Relaxed structures from a DFT study of a free-standing (001) film of 6 cation layers cut from monoclinic (P21/c) Hf0.5Zr0.5O2; Hf and Zr in alternate planes, in-plane lattice relaxed, with areas as cut, bare

They can include metastable forms, forms that only their symmetry keeps from distorting, and reference structures, such as a clean host or a free molecule. Many lattices were held, and may come from another functional. Learned potentials proposed many of the starting structures, and made any amorphous part.

A film (6 Hf, 24 O and 6 Zr atoms), relaxed in r2SCAN+rVV10 with the lattice free:
36
Lattice="5.1231 -0.3487 0 -0.3511 5.1217 0 0 0 29.1" pbc="T T F"
O 3.862 0.138 7.021
O 1.13 2.916 7.022
Zr -0.068 1.703 8.025
Hf 2.32 4.088 8.087
O 3.675 2.709 8.849
O 1.314 0.348 8.857
O 3.833 0.165 9.669
O 1.127 2.922 9.675
Hf 2.504 1.511 10.476
Zr -0.228 4.259 10.495
O 0.96 0.695 11.505
O 3.342 3.051 11.485
O 3.305 0.701 12.318
O 0.574 3.465 12.334
Zr 4.132 2.271 13.333
Hf 1.752 -0.107 13.352
O 0.416 1.238 14.208
O 2.778 3.614 14.198
O 2.921 1.085 14.891
O 0.209 3.832 14.901
Hf 1.586 2.43 15.747
Zr 3.978 4.825 15.767
O 0.032 1.623 16.781
O 2.412 3.98 16.764
O 2.377 1.628 17.594
O 4.768 4.046 17.614
Hf 0.833 0.812 18.623
Zr 3.214 3.187 18.604
O 4.626 1.81 19.43
O 1.859 4.524 19.425
O 2.023 1.975 20.242
O 4.434 4.388 20.25
Hf 0.665 3.357 21.012
Zr 3.405 0.621 21.074
O 4.598 1.837 22.079
O 1.856 4.529 22.077
